Relaxed structures: Fm-3m Ag(111) on P43212 SiO2(100)

18 cells of Ag(111) on 2 of SiO2(100), with [10-1] along [001]; the film is strained by +0.2% and −0.8% in the plane and +0.4% along its normal. The learned potential PET-MAD placed the film on the substrate, for up to three pairs of terminations. DFT then relaxed up to 6 Å on each side of the interface, with the rest of the substrate held and the rest of the film rigid, and the same atoms of each slab alone.

The interface (Ag90O120Si60), relaxed in r2SCAN+rVV10:
270
Lattice="0 8.595 0 -15.0357 0 0 0 0 43.2" pbc="T T F"
O -13.29 5.461 7.052
O -5.772 5.461 7.052
O -8.188 4.099 7.367
O -0.67 4.099 7.367
O -10.722 3.102 7.491
O -3.204 3.102 7.491
O -8.773 0.838 7.64
O -1.255 0.838 7.64
Si -12.028 2.274 7.881
Si -4.51 2.274 7.881
O -13.435 2.917 7.878
O -5.918 2.917 7.878
Si -14.111 4.5 7.894
Si -6.593 4.5 7.894
Si -9.594 4.102 8.017
Si -2.076 4.102 8.017
O -11.87 0.785 8.289
O -4.353 0.785 8.289
Si -8.252 0.25 8.971
Si -0.734 0.25 8.971
O -10.127 5.172 9.01
O -2.609 5.172 9.01
O -14.2 8.269 9.076
O -6.682 8.269 9.076
O -14.387 4.699 9.487
O -6.869 4.699 9.487
O -11.798 7.124 9.531
O -4.28 7.124 9.531
Si -12.679 8.466 9.461
Si -5.161 8.466 9.461
O -9.128 7.562 9.606
O -1.61 7.562 9.606
Si -10.326 6.573 9.907
Si -2.808 6.573 9.907
O -8.273 1.399 10.163
O -0.755 1.399 10.163
O -12.458 0.732 10.818
O -4.94 0.732 10.818
Si -14.232 4.277 11.03
Si -6.714 4.277 11.03
O -12.939 3.292 11.196
O -5.421 3.292 11.196
O -10.457 2.41 11.296
O -2.939 2.41 11.296
Si -8.843 2.159 11.432
Si -1.325 2.159 11.432
O -10.358 6.044 11.424
O -2.84 6.044 11.424
O -8.095 3.594 11.529
O -0.577 3.594 11.529
Si -12.003 2.043 11.651
Si -4.485 2.043 11.651
O -14.03 5.618 11.887
O -6.512 5.618 11.887
O -8.46 1.347 12.761
O -0.942 1.347 12.761
Si -10.635 6.446 12.966
Si -3.117 6.446 12.966
O -12.157 1.724 13.215
O -4.639 1.724 13.215
Si -13.717 6.456 13.225
Si -6.199 6.456 13.225
O -12.167 6.871 13.205
O -4.649 6.871 13.205
O -9.73 7.718 13.349
O -2.212 7.718 13.349
O -14.6 7.793 13.267
O -7.082 7.793 13.267
Si -8.418 0.01 13.644
Si -0.9 0.01 13.644
O -10.253 5.174 13.872
O -2.735 5.174 13.872
O -14.011 5.569 14.537
O -6.494 5.569 14.537
Si -12.177 2.139 14.765
Si -4.659 2.139 14.765
O -13.489 3.026 15.06
O -10.841 2.951 15.141
O -5.971 3.026 15.06
O -3.323 2.951 15.141
O -8.398 0.425 15.194
O -0.88 0.425 15.194
O -8.408 3.872 15.203
O -0.89 3.872 15.203
Si -9.958 4.288 15.183
Si -2.44 4.288 15.183
Si -14.394 4.298 15.442
Si -6.876 4.298 15.442
O -12.219 0.802 15.648
O -4.701 0.802 15.648
O -10.334 5.1 16.52
O -2.817 5.1 16.52
Si -8.159 0 16.725
Si -0.642 0 16.725
O -14.155 4.723 16.974
O -6.638 4.723 16.974
O -11.713 7.248 17.026
O -4.195 7.248 17.026
O -14.146 8.17 16.964
O -6.628 8.17 16.964
Si -12.596 8.585 16.984
Si -5.078 8.585 16.984
O -9.065 7.323 17.108
O -1.547 7.323 17.108
Si -10.376 6.437 17.403
Si -2.858 6.437 17.403
O -8.542 1.272 17.631
O -1.024 1.272 17.631
O -12.301 0.877 18.296
O -4.783 0.877 18.296
Si -14.135 4.307 18.524
Si -6.617 4.307 18.524
O -12.823 3.421 18.819
O -5.306 3.421 18.819
Si -8.837 2.158 18.942
Si -1.319 2.158 18.942
O -7.954 3.495 18.9
O -0.436 3.495 18.9
O -10.387 2.574 18.962
O -2.869 2.574 18.962
O -10.396 6.021 18.953
O -2.878 6.021 18.953
Si -11.918 2.149 19.201
Si -4.401 2.149 19.201
O -14.093 5.644 19.407
O -6.575 5.644 19.407
O -8.405 1.29 20.201
O -0.891 1.348 20.239
Si -10.564 6.368 20.514
Si -3.022 6.381 20.507
O -12.19 1.717 20.737
O -4.701 1.692 20.715
O -14.51 7.814 20.729
Si -13.699 6.418 20.777
Si -6.163 6.364 20.812
O -12.11 6.713 20.809
O -4.572 6.662 20.849
O -2.163 7.711 20.819
O -6.987 7.755 20.832
O -9.659 7.654 20.871
Si -8.35 8.572 21.104
Si -0.838 8.593 21.083
O -2.42 5.137 21.341
O -10.07 5.096 21.386
O -6.528 5.536 22.146
O -14.116 5.666 22.137
Si -4.519 2.139 22.25
Si -12.142 2.192 22.279
O -3.044 2.781 22.373
O -0.825 0.521 22.601
O -8.361 0.599 22.586
O -10.663 2.783 22.556
O -13.283 3.269 22.573
Si -2.281 4.168 22.626
O -5.696 3.13 22.687
Si -9.797 4.132 22.658
O -8.254 3.749 22.828
O -0.757 3.885 23.019
O -4.551 0.828 23.189
Si -6.744 4.278 23.164
Si -14.256 4.423 23.184
O -12.364 0.93 23.265
O -3.087 4.856 23.871
O -1.593 6.988 23.935
O -10.321 4.894 24.014
O -11.727 7.112 23.951
O -9.055 7.179 24.043
Si -0.756 8.392 24.019
Si -8.15 8.543 24.027
O -6.608 8.033 24.153
O -4.226 7.143 24.327
O -14.241 7.915 24.254
Si -12.686 8.381 24.345
Si -5.087 8.533 24.415
Si -2.884 6.277 24.615
Si -10.387 6.416 24.568
O -6.563 4.553 24.735
O -13.922 4.747 24.715
O -1.311 0.737 25.184
O -8.47 0.972 25.211
Ag -4.943 4.029 26.45
Ag -7.448 2.661 26.55
Ag -12.494 5.531 26.539
Ag -4.948 1.153 26.62
Ag -2.456 2.634 26.639
Ag -15.02 4.098 26.585
Ag -7.516 5.511 26.584
Ag -10.088 1.232 26.733
Ag -12.483 2.679 26.672
Ag -10.003 4.093 26.67
Ag -14.914 1.287 26.819
Ag -14.965 6.937 26.773
Ag -2.503 8.305 26.843
Ag -12.472 8.445 26.797
Ag -2.465 5.472 26.872
Ag -10.03 6.905 26.925
Ag -4.985 6.866 26.859
Ag -7.443 8.306 26.915
Ag -6.598 4.053 28.929
Ag -9.099 2.654 29.001
Ag -4.112 2.651 28.953
Ag -11.623 4.099 29.023
Ag -14.123 5.492 29.016
Ag -11.61 1.244 29.095
Ag -6.609 1.248 29.08
Ag -1.629 1.208 29.084
Ag -14.12 2.663 29.067
Ag -1.564 4.031 29.054
Ag -9.077 5.475 29.096
Ag -4.141 5.461 29.123
Ag -11.69 6.943 29.121
Ag -6.638 6.903 29.108
Ag -1.596 6.929 29.131
Ag -14.153 8.375 29.106
Ag -9.157 8.383 29.128
Ag -4.126 8.374 29.115
Ag -13.304 1.206 31.414
Ag -8.292 1.206 31.414
Ag -3.28 1.206 31.414
Ag -10.798 2.638 31.414
Ag -5.786 2.638 31.414
Ag -0.774 2.638 31.414
Ag -13.304 4.071 31.414
Ag -8.292 4.071 31.414
Ag -3.28 4.071 31.414
Ag -10.798 5.503 31.414
Ag -5.786 5.503 31.414
Ag -0.774 5.503 31.414
Ag -13.304 6.936 31.414
Ag -8.292 6.936 31.414
Ag -3.28 6.936 31.414
Ag -10.798 8.368 31.414
Ag -5.786 8.368 31.414
Ag -0.774 8.368 31.414
Ag -14.972 1.202 33.771
Ag -9.96 1.202 33.771
Ag -4.948 1.202 33.771
Ag -12.466 2.634 33.771
Ag -7.454 2.634 33.771
Ag -2.442 2.634 33.771
Ag -14.972 4.067 33.771
Ag -9.96 4.067 33.771
Ag -4.948 4.067 33.771
Ag -12.466 5.499 33.771
Ag -7.454 5.499 33.771
Ag -2.442 5.499 33.771
Ag -14.972 6.932 33.771
Ag -9.96 6.932 33.771
Ag -4.948 6.932 33.771
Ag -12.466 8.364 33.771
Ag -7.454 8.364 33.771
Ag -2.442 8.364 33.771
Ag -11.628 1.205 36.137
Ag -6.616 1.205 36.137
Ag -1.604 1.205 36.137
Ag -14.134 2.637 36.137
Ag -9.122 2.637 36.137
Ag -4.11 2.637 36.137
Ag -11.628 4.07 36.137
Ag -6.616 4.07 36.137
Ag -1.604 4.07 36.137
Ag -14.134 5.502 36.137
Ag -9.122 5.502 36.137
Ag -4.11 5.502 36.137
Ag -11.628 6.935 36.137
Ag -6.616 6.935 36.137
Ag -1.604 6.935 36.137
Ag -14.134 8.367 36.137
Ag -9.122 8.367 36.137
Ag -4.11 8.367 36.137

The strained slab of Fm-3m Ag(111) alone (Ag90), relaxed in r2SCAN+rVV10:
90
Lattice="0 8.595 0 -15.0357 0 0 0 0 23.04" pbc="T T F"
Ag -10.42 0.38 6.799
Ag -5.407 0.382 6.796
Ag -0.396 0.383 6.797
Ag -12.924 1.816 6.798
Ag -7.913 1.812 6.8
Ag -2.9 1.815 6.798
Ag -10.418 3.244 6.801
Ag -5.406 3.246 6.798
Ag -0.394 3.248 6.799
Ag -12.923 4.68 6.799
Ag -7.912 4.677 6.8
Ag -2.9 4.679 6.8
Ag -10.418 6.111 6.799
Ag -5.407 6.112 6.798
Ag -0.394 6.113 6.799
Ag -12.925 7.545 6.799
Ag -7.913 7.542 6.798
Ag -2.901 7.544 6.798
Ag -13.77 0.378 9.168
Ag -8.757 0.379 9.169
Ag -3.745 0.381 9.168
Ag -11.262 1.81 9.169
Ag -6.25 1.813 9.168
Ag -1.237 1.812 9.168
Ag -13.767 3.244 9.168
Ag -8.755 3.245 9.168
Ag -3.743 3.246 9.168
Ag -11.261 4.675 9.167
Ag -6.25 4.679 9.168
Ag -1.238 4.677 9.168
Ag -13.769 6.109 9.167
Ag -8.757 6.109 9.168
Ag -3.745 6.111 9.167
Ag -11.264 7.54 9.169
Ag -6.252 7.542 9.167
Ag -1.24 7.542 9.168
Ag -12.111 0.379 11.521
Ag -7.099 0.379 11.521
Ag -2.087 0.379 11.521
Ag -14.617 1.812 11.521
Ag -9.605 1.812 11.521
Ag -4.593 1.812 11.521
Ag -12.111 3.244 11.521
Ag -7.099 3.244 11.521
Ag -2.087 3.244 11.521
Ag -14.617 4.677 11.521
Ag -9.605 4.677 11.521
Ag -4.593 4.677 11.521
Ag -12.111 6.109 11.521
Ag -7.099 6.109 11.521
Ag -2.087 6.109 11.521
Ag -14.617 7.542 11.521
Ag -9.605 7.542 11.521
Ag -4.593 7.542 11.521
Ag -10.443 0.376 13.877
Ag -5.431 0.376 13.877
Ag -0.419 0.376 13.877
Ag -12.949 1.808 13.877
Ag -7.937 1.808 13.877
Ag -2.925 1.808 13.877
Ag -10.443 3.24 13.877
Ag -5.431 3.24 13.877
Ag -0.419 3.24 13.877
Ag -12.949 4.673 13.877
Ag -7.937 4.673 13.877
Ag -2.925 4.673 13.877
Ag -10.443 6.106 13.877
Ag -5.431 6.106 13.877
Ag -0.419 6.106 13.877
Ag -12.949 7.538 13.877
Ag -7.937 7.538 13.877
Ag -2.925 7.538 13.877
Ag -13.787 0.378 16.244
Ag -8.775 0.378 16.244
Ag -3.763 0.378 16.244
Ag -11.281 1.811 16.244
Ag -6.269 1.811 16.244
Ag -1.258 1.811 16.244
Ag -13.787 3.243 16.244
Ag -8.775 3.243 16.244
Ag -3.763 3.243 16.244
Ag -11.281 4.676 16.244
Ag -6.269 4.676 16.244
Ag -1.258 4.676 16.244
Ag -13.787 6.108 16.244
Ag -8.775 6.108 16.244
Ag -3.763 6.108 16.244
Ag -11.281 7.541 16.244
Ag -6.269 7.541 16.244
Ag -1.258 7.541 16.244

The interface (Ag90O120Si60), relaxed in r2SCAN+rVV10:
270
Lattice="0 8.595 0 -15.0357 0 0 0 0 43.2" pbc="T T F"
O -9.611 8.326 7.197
O -2.093 8.326 7.197
O -12.152 1.712 7.421
O -4.634 1.712 7.421
O -8.225 2.144 7.606
O -0.707 2.144 7.606
O -14.627 8.173 7.777
O -7.109 8.173 7.777
Si -8.407 0.675 7.983
Si -0.889 0.675 7.983
Si -10.496 7.324 8.018
Si -2.979 7.324 8.018
O -12.065 7.532 8.117
O -4.548 7.532 8.117
O -9.966 5.899 8.396
O -2.448 5.899 8.396
Si -13.585 7.311 8.534
Si -6.067 7.311 8.534
Si -12.041 2.366 8.816
Si -4.523 2.366 8.816
O -10.812 3.443 9.026
O -3.294 3.443 9.026
O -13.795 5.816 8.989
O -6.277 5.816 8.989
O -13.352 3.193 9.373
O -5.835 3.193 9.373
O -8.281 4.187 9.404
O -0.763 4.187 9.404
Si -9.813 4.587 9.422
Si -2.295 4.587 9.422
O -8.826 0.15 9.555
O -1.308 0.15 9.555
Si -14.268 4.413 9.759
Si -6.75 4.413 9.759
O -11.797 1.221 10.031
O -4.279 1.221 10.031
O -13.918 8.314 10.647
O -6.401 8.314 10.647
O -10.207 5.206 10.854
O -2.69 5.206 10.854
Si -8.077 0.003 10.999
Si -0.56 0.003 10.999
Si -12.348 0.225 11.13
Si -4.83 0.225 11.13
O -11.413 7.482 11.162
O -3.895 7.482 11.162
O -14.126 4.816 11.314
O -6.608 4.816 11.314
O -8.752 7.283 11.683
O -1.234 7.283 11.683
Si -10.204 6.528 11.755
Si -2.686 6.528 11.755
O -8.319 1.27 11.957
O -0.801 1.27 11.957
O -12.301 0.877 12.602
O -4.783 0.877 12.602
Si -14.135 4.307 12.83
Si -6.617 4.307 12.83
O -12.823 3.421 13.124
O -5.306 3.421 13.124
Si -8.837 2.158 13.248
Si -1.319 2.158 13.248
O -7.954 3.495 13.206
O -0.436 3.495 13.206
O -10.387 2.574 13.268
O -2.869 2.574 13.268
O -10.396 6.021 13.259
O -2.878 6.021 13.259
Si -11.918 2.149 13.507
Si -4.401 2.149 13.507
O -14.093 5.644 13.713
O -6.575 5.644 13.713
O -8.46 1.347 14.585
O -0.942 1.347 14.585
Si -10.635 6.446 14.79
Si -3.117 6.446 14.79
O -12.157 1.724 15.039
O -4.639 1.724 15.039
Si -13.717 6.456 15.049
Si -6.199 6.456 15.049
O -12.167 6.871 15.029
O -4.649 6.871 15.029
O -14.6 7.793 15.091
O -7.082 7.793 15.091
O -9.73 7.718 15.173
O -2.212 7.718 15.173
Si -8.418 0.01 15.468
Si -0.9 0.01 15.468
O -10.253 5.174 15.695
O -2.735 5.174 15.695
O -14.011 5.569 16.361
O -6.494 5.569 16.361
Si -12.177 2.139 16.589
Si -4.659 2.139 16.589
O -13.489 3.026 16.883
O -5.971 3.026 16.883
O -8.398 0.425 17.018
O -0.88 0.425 17.018
O -10.841 2.951 16.965
O -3.323 2.951 16.965
O -8.408 3.872 17.027
O -0.89 3.872 17.027
Si -9.958 4.288 17.007
Si -2.44 4.288 17.007
Si -14.394 4.298 17.266
Si -6.876 4.298 17.266
O -12.219 0.802 17.471
O -4.701 0.802 17.471
O -10.334 5.1 18.344
O -2.817 5.1 18.344
Si -8.159 0 18.549
Si -0.642 0 18.549
O -14.155 4.723 18.797
O -6.638 4.723 18.797
O -14.146 8.17 18.788
O -6.628 8.17 18.788
Si -12.596 8.585 18.808
Si -5.078 8.585 18.808
O -11.713 7.248 18.85
O -4.195 7.248 18.85
O -9.065 7.323 18.932
O -1.547 7.323 18.932
Si -10.376 6.437 19.227
Si -2.858 6.437 19.227
O -8.542 1.272 19.454
O -1.024 1.272 19.454
O -12.325 0.977 20.031
O -4.793 0.894 20.08
Si -6.598 4.308 20.358
Si -14.193 4.367 20.362
O -10.402 2.719 20.581
O -5.263 3.446 20.635
O -0.522 3.579 20.628
Si -8.882 2.188 20.749
O -7.914 3.468 20.732
Si -1.286 2.176 20.779
O -2.853 2.523 20.814
O -12.894 3.485 20.757
O -2.913 6.021 20.789
O -10.419 6.094 20.8
Si -11.896 2.229 20.934
Si -4.392 2.135 20.999
O -14.23 5.742 21.195
O -6.593 5.654 21.242
O -8.723 1.41 22.148
O -0.74 1.529 22.15
Si -3.149 6.805 22.186
O -2.365 8.202 22.164
Si -10.843 6.63 22.266
O -12.349 7.215 22.267
O -11.925 1.617 22.415
O -4.716 7.092 22.398
O -7.215 7.938 22.422
O -4.706 1.614 22.494
Si -13.831 6.611 22.495
Si -6.258 6.657 22.457
O -9.811 7.716 22.821
O -14.859 7.791 22.779
Si -1.092 0.194 23.017
Si -8.518 0.088 23.073
O -10.886 5.338 23.243
O -2.537 5.971 23.433
O -3.5 3.582 23.63
O -6.158 3.318 23.75
Si -4.73 2.53 23.808
O -8.575 4.277 23.794
O -13.822 5.627 23.8
Si -12.128 2.066 23.931
O -13.471 3.002 23.932
O -0.877 4 23.893
O -6.483 5.91 23.898
Si -2.378 4.574 24.237
O -10.82 2.993 24.329
Si -10.103 4.461 24.339
Si -14.383 4.239 24.429
Si -7.071 4.477 24.404
O -8.374 0.388 24.641
O -1.434 0.411 24.56
O -12.203 0.843 24.955
O -4.6 1.731 25.184
Ag -10.387 0.287 26.407
Ag -7.914 1.797 26.445
Ag -10.413 5.968 26.442
Ag -7.948 7.459 26.42
Ag -2.875 7.543 26.403
Ag -0.334 0.368 26.491
Ag -2.745 1.849 26.516
Ag -5.391 6.085 26.537
Ag -12.903 7.513 26.493
Ag -5.46 0.24 26.589
Ag -12.957 4.694 26.642
Ag -2.861 4.735 26.634
Ag -0.366 6.132 26.554
Ag -5.447 3.302 26.714
Ag -0.36 3.3 26.672
Ag -7.872 4.642 26.72
Ag -12.982 1.854 26.801
Ag -10.404 3.189 26.764
Ag -8.772 0.353 28.813
Ag -11.248 7.514 28.83
Ag -13.814 0.336 28.935
Ag -3.735 0.377 28.874
Ag -6.262 1.773 28.927
Ag -1.234 1.805 28.897
Ag -3.713 3.229 28.928
Ag -13.762 6.14 28.933
Ag -8.757 6.124 28.928
Ag -3.745 6.144 28.905
Ag -6.278 7.529 28.89
Ag -1.258 7.542 28.866
Ag -11.237 1.753 28.973
Ag -13.751 3.235 29.013
Ag -8.717 3.192 28.971
Ag -11.262 4.668 28.964
Ag -6.205 4.675 29.001
Ag -1.232 4.697 28.995
Ag -12.085 0.368 31.271
Ag -7.074 0.368 31.271
Ag -2.062 0.368 31.271
Ag -14.591 1.8 31.271
Ag -9.579 1.8 31.271
Ag -4.567 1.8 31.271
Ag -12.085 3.233 31.271
Ag -7.074 3.233 31.271
Ag -2.062 3.233 31.271
Ag -14.591 4.665 31.271
Ag -9.579 4.665 31.271
Ag -4.567 4.665 31.271
Ag -12.085 6.098 31.271
Ag -7.074 6.098 31.271
Ag -2.062 6.098 31.271
Ag -14.591 7.53 31.271
Ag -9.579 7.53 31.271
Ag -4.567 7.53 31.271
Ag -10.417 0.364 33.627
Ag -5.405 0.364 33.627
Ag -0.393 0.364 33.627
Ag -12.923 1.797 33.627
Ag -7.911 1.797 33.627
Ag -2.899 1.797 33.627
Ag -10.417 3.229 33.627
Ag -5.405 3.229 33.627
Ag -0.393 3.229 33.627
Ag -12.923 4.662 33.627
Ag -7.911 4.662 33.627
Ag -2.899 4.662 33.627
Ag -10.417 6.094 33.627
Ag -5.405 6.094 33.627
Ag -0.393 6.094 33.627
Ag -12.923 7.527 33.627
Ag -7.911 7.527 33.627
Ag -2.899 7.527 33.627
Ag -13.761 0.367 35.994
Ag -8.75 0.367 35.994
Ag -3.738 0.367 35.994
Ag -11.256 1.8 35.994
Ag -6.244 1.8 35.994
Ag -1.232 1.8 35.994
Ag -13.761 3.232 35.994
Ag -8.75 3.232 35.994
Ag -3.738 3.232 35.994
Ag -11.256 4.665 35.994
Ag -6.244 4.665 35.994
Ag -1.232 4.665 35.994
Ag -13.761 6.097 35.994
Ag -8.75 6.097 35.994
Ag -3.738 6.097 35.994
Ag -11.256 7.529 35.994
Ag -6.244 7.529 35.994
Ag -1.232 7.529 35.994

The interface (Ag90O120Si60), relaxed in r2SCAN+rVV10:
270
Lattice="0 8.595 0 -15.0357 0 0 0 0 44.8" pbc="T T F"
O -12.688 1.665 6.969
O -5.17 1.665 6.969
O -14.626 5.313 8.243
O -7.108 5.313 8.243
Si -12.382 2.172 8.384
Si -4.864 2.172 8.384
O -11.041 3.246 8.493
O -3.523 3.246 8.493
O -13.53 2.927 9.275
O -6.012 2.927 9.275
Si -14.521 4.219 9.3
Si -7.003 4.219 9.3
Si -9.962 3.916 9.361
Si -2.445 3.916 9.361
O -11.861 1.014 9.496
O -4.343 1.014 9.496
O -8.508 3.381 9.508
O -0.99 3.381 9.508
O -10.413 5.135 10.257
O -2.895 5.135 10.257
O -14.021 8.225 10.415
O -6.503 8.225 10.415
Si -12.454 0.146 10.678
Si -4.937 0.146 10.678
O -14.275 4.821 10.832
O -6.758 4.821 10.832
O -8.961 7.225 10.867
O -1.443 7.225 10.867
O -11.615 7.376 10.859
O -4.097 7.376 10.859
Si -7.955 8.412 10.917
Si -0.437 8.412 10.917
Si -10.379 6.44 11.195
Si -2.861 6.44 11.195
O -8.456 1.168 11.515
O -0.938 1.168 11.515
O -12.5 0.898 12.11
O -4.983 0.898 12.11
Si -14.183 4.331 12.326
Si -6.665 4.331 12.326
O -10.428 2.451 12.643
O -2.91 2.451 12.643
O -12.859 3.458 12.676
O -8.011 3.511 12.74
O -5.341 3.458 12.676
O -0.493 3.511 12.74
O -10.361 6.046 12.744
O -2.843 6.046 12.744
Si -8.855 2.167 12.782
Si -1.337 2.167 12.782
Si -11.995 2.143 13.001
Si -4.477 2.143 13.001
O -14.138 5.668 13.223
O -6.62 5.668 13.223
O -8.46 1.347 14.09
O -0.942 1.347 14.09
Si -10.635 6.446 14.295
Si -3.117 6.446 14.295
O -12.157 1.724 14.543
O -4.639 1.724 14.543
O -12.167 6.871 14.534
O -4.649 6.871 14.534
Si -13.717 6.456 14.554
Si -6.199 6.456 14.554
O -14.6 7.793 14.596
O -7.082 7.793 14.596
O -9.73 7.718 14.678
O -2.212 7.718 14.678
Si -8.418 0.01 14.973
Si -0.9 0.01 14.973
O -10.253 5.174 15.2
O -2.735 5.174 15.2
O -14.011 5.569 15.866
O -6.494 5.569 15.866
Si -12.177 2.139 16.094
Si -4.659 2.139 16.094
O -13.489 3.026 16.388
O -5.971 3.026 16.388
O -8.398 0.425 16.523
O -0.88 0.425 16.523
O -10.841 2.951 16.47
O -3.323 2.951 16.47
O -8.408 3.872 16.532
O -0.89 3.872 16.532
Si -9.958 4.288 16.512
Si -2.44 4.288 16.512
Si -14.394 4.298 16.771
Si -6.876 4.298 16.771
O -12.219 0.802 16.977
O -4.701 0.802 16.977
O -10.334 5.1 17.849
O -2.817 5.1 17.849
Si -8.159 0 18.054
Si -0.642 0 18.054
O -14.155 4.723 18.302
O -6.638 4.723 18.302
O -14.146 8.17 18.293
O -6.628 8.17 18.293
Si -12.596 8.585 18.313
Si -5.078 8.585 18.313
O -11.713 7.248 18.355
O -4.195 7.248 18.355
O -9.065 7.323 18.437
O -1.547 7.323 18.437
Si -10.376 6.437 18.732
Si -2.858 6.437 18.732
O -8.542 1.272 18.959
O -1.024 1.272 18.959
O -12.301 0.877 19.625
O -4.783 0.877 19.625
Si -14.135 4.307 19.853
Si -6.617 4.307 19.853
O -12.823 3.421 20.147
O -5.306 3.421 20.147
O -7.954 3.495 20.229
O -0.436 3.495 20.229
Si -8.837 2.158 20.271
Si -1.319 2.158 20.271
O -10.387 2.574 20.291
O -2.869 2.574 20.291
O -10.396 6.021 20.282
O -2.878 6.021 20.282
Si -11.918 2.149 20.53
Si -4.401 2.149 20.53
O -14.093 5.644 20.735
O -6.575 5.644 20.735
O -8.395 1.373 21.597
O -0.994 1.36 21.613
Si -10.569 6.435 21.826
Si -3.047 6.422 21.84
O -14.456 7.945 21.901
O -12.13 1.614 22.032
Si -6.143 6.494 22.031
O -4.597 6.889 22.046
O -4.73 1.707 22.063
Si -13.729 6.51 22.055
O -9.726 7.774 22.148
O -7.072 7.781 22.119
O -12.119 6.672 22.162
O -2.073 7.644 22.194
Si -8.402 0.037 22.496
Si -0.79 0.013 22.466
O -9.908 5.187 22.625
O -2.766 5.125 22.735
O -13.219 3.556 23.296
O -6.451 5.492 23.316
O -14.346 5.855 23.38
Si -12.192 2.33 23.481
Si -4.556 2.015 23.643
O -10.675 2.876 23.746
O -3.19 2.8 23.831
O -0.755 3.749 23.797
Si -2.299 4.14 23.941
O -0.726 0.414 24.011
O -8.305 0.518 24.016
O -5.866 2.991 24.049
Si -6.899 4.147 23.961
Si -9.975 4.287 23.959
Si -14.33 4.413 24.17
O -8.392 3.92 24.346
O -4.633 0.778 24.629
O -12.621 1.368 24.672
O -10.718 5.102 25.116
O -11.402 7.723 25.114
O -8.889 6.897 25.26
O -2.645 4.779 25.373
O -3.993 6.991 25.406
O -6.5 7.792 25.427
Si -8.049 8.302 25.418
Si -0.472 8.385 25.497
O -1.347 7.021 25.59
O -13.944 7.924 25.578
Si -10.42 6.595 25.72
Si -12.534 0.143 25.764
Si -4.971 8.244 25.799
Si -2.687 6.253 26.074
Ag -13.663 4.534 26.443
O -8.504 0.573 26.664
O -0.789 0.816 26.682
O -10.597 6.507 27.296
O -2.775 6.074 27.66
Ag -12.214 0.843 28.158
Ag -14.716 2.482 28.239
Ag -4.694 8.107 28.289
Ag -7.116 0.91 28.439
Ag -2.275 0.933 28.364
Ag -9.668 2.273 28.355
Ag -4.694 2.332 28.359
Ag -7.127 3.721 28.412
Ag -2.258 3.791 28.387
Ag -4.763 5.183 28.386
Ag -12.527 6.492 28.428
Ag -7.156 6.572 28.444
Ag -12.142 3.643 28.495
Ag -9.558 4.991 28.512
Ag -14.763 8.143 28.464
Ag -15.034 5.346 28.571
Ag -9.628 8.107 28.553
Ag -13.873 0.916 30.712
Ag -3.834 0.852 30.721
Ag -11.361 2.233 30.73
Ag -1.347 2.302 30.676
Ag -13.913 3.743 30.709
Ag -3.874 3.714 30.743
Ag -3.874 6.62 30.715
Ag -11.405 8.012 30.715
Ag -6.34 8.015 30.737
Ag -1.388 8.011 30.716
Ag -8.844 0.849 30.786
Ag -6.343 2.268 30.767
Ag -8.863 3.68 30.78
Ag -11.392 5.156 30.777
Ag -6.348 5.153 30.763
Ag -1.438 5.162 30.841
Ag -13.929 6.647 30.79
Ag -8.864 6.576 30.785
Ag -10.548 0.856 33.092
Ag -5.536 0.856 33.092
Ag -0.524 0.856 33.092
Ag -13.054 2.288 33.092
Ag -8.042 2.288 33.092
Ag -3.03 2.288 33.092
Ag -10.548 3.72 33.092
Ag -5.536 3.72 33.092
Ag -0.524 3.72 33.092
Ag -13.054 5.153 33.092
Ag -8.042 5.153 33.092
Ag -3.03 5.153 33.092
Ag -10.548 6.585 33.092
Ag -5.536 6.585 33.092
Ag -0.524 6.585 33.092
Ag -13.054 8.018 33.092
Ag -8.042 8.018 33.092
Ag -3.03 8.018 33.092
Ag -12.217 0.852 35.448
Ag -7.205 0.852 35.448
Ag -2.193 0.852 35.448
Ag -14.723 2.284 35.448
Ag -9.711 2.284 35.448
Ag -4.699 2.284 35.448
Ag -12.217 3.717 35.448
Ag -7.205 3.717 35.448
Ag -2.193 3.717 35.448
Ag -14.723 5.149 35.448
Ag -9.711 5.149 35.448
Ag -4.699 5.149 35.448
Ag -12.217 6.582 35.448
Ag -7.205 6.582 35.448
Ag -2.193 6.582 35.448
Ag -14.723 8.014 35.448
Ag -9.711 8.014 35.448
Ag -4.699 8.014 35.448
Ag -13.884 0.855 37.814
Ag -8.872 0.855 37.814
Ag -3.86 0.855 37.814
Ag -11.378 2.287 37.814
Ag -6.366 2.287 37.814
Ag -1.354 2.287 37.814
Ag -13.884 3.72 37.814
Ag -8.872 3.72 37.814
Ag -3.86 3.72 37.814
Ag -11.378 5.152 37.814
Ag -6.366 5.152 37.814
Ag -1.354 5.152 37.814
Ag -13.884 6.585 37.814
Ag -8.872 6.585 37.814
Ag -3.86 6.585 37.814
Ag -11.378 8.017 37.814
Ag -6.366 8.017 37.814
Ag -1.354 8.017 37.814
